Relaxed structures: Pm-3m TlCl(100) on Fm-3m SrO(100)

2 cells of TlCl(100) on 2 of SrO(100), with [01-1] along [001]; the film is strained by −4.1% and −4.1% in the plane and +3.8% along its normal. The learned potential PET-MAD placed the film on the substrate, for up to three pairs of terminations. DFT then relaxed up to 6 Å on each side of the interface, with the rest of the substrate held and the rest of the film rigid, and the same atoms of each slab alone.

The interface (10 Cl, 14 O, 14 Sr and 10 Tl atoms), relaxed in r2SCAN+rVV10:
48
Lattice="3.6408 3.6408 0 -3.6408 3.6408 0 0 0 50.4" pbc="T T F"
Sr 0 0 6.624
Sr 0 3.641 6.624
O -1.822 5.457 6.694
O 1.819 5.457 6.694
O -0.001 0.001 9.175
Sr -1.82 1.822 9.174
Sr 1.821 1.822 9.174
O -0.001 3.642 9.175
Sr 0 0 11.755
O -1.82 1.82 11.755
O 1.82 1.82 11.755
Sr 0 3.641 11.755
O 0 0 14.33
Sr -1.82 1.82 14.33
Sr 1.82 1.82 14.33
O 0 3.641 14.33
Sr 0 0 16.904
O -1.82 1.82 16.904
O 1.82 1.82 16.904
Sr 0 3.641 16.904
Sr -1.814 1.822 19.474
O -3.633 3.643 19.499
O 0.008 3.642 19.5
Sr -1.81 5.463 19.468
O -1.817 1.822 21.931
O 1.808 1.821 21.96
Sr 0.019 3.633 22.031
Sr -3.621 3.654 22.027
Tl -1.281 5.497 24.764
Cl -3.012 3.702 26.245
Cl 0.627 3.665 26.245
Tl -1.191 1.865 28.01
Tl -1.176 5.507 28.478
Cl -2.994 3.691 30.245
Cl 0.646 3.684 30.245
Tl -1.165 1.869 32.219
Tl -1.165 5.51 32.219
Cl -2.986 3.69 34.19
Cl 0.655 3.69 34.19
Tl -1.165 1.869 36.16
Tl -1.165 5.51 36.16
Cl -2.986 3.69 38.131
Cl 0.655 3.69 38.131
Tl -1.163 1.87 39.881
Tl -1.166 5.512 40.411
Cl -2.985 3.681 42.173
Cl 0.648 3.699 42.18
Tl -1.167 1.864 43.768

The strained slab of Pm-3m TlCl(100) alone (10 Cl and 10 Tl atoms), relaxed in r2SCAN+rVV10:
20
Lattice="3.6408 3.6408 0 -3.6408 3.6408 0 0 0 33.6" pbc="T T F"
Tl -1.14 5.52 7.273
Cl -2.962 3.7 8.809
Cl 0.68 3.701 8.809
Tl -1.14 1.881 10.566
Tl -1.14 5.521 11.097
Cl -2.96 3.7 12.855
Cl 0.68 3.701 12.854
Tl -1.139 1.88 14.838
Tl -1.139 5.521 14.838
Cl -2.959 3.7 16.809
Cl 0.682 3.7 16.809
Tl -1.139 1.88 18.78
Tl -1.139 5.521 18.78
Cl -2.959 3.7 20.75
Cl 0.682 3.7 20.75
Tl -1.136 1.88 22.5
Tl -1.139 5.522 23.03
Cl -2.958 3.692 24.792
Cl 0.675 3.709 24.799
Tl -1.141 1.874 26.387
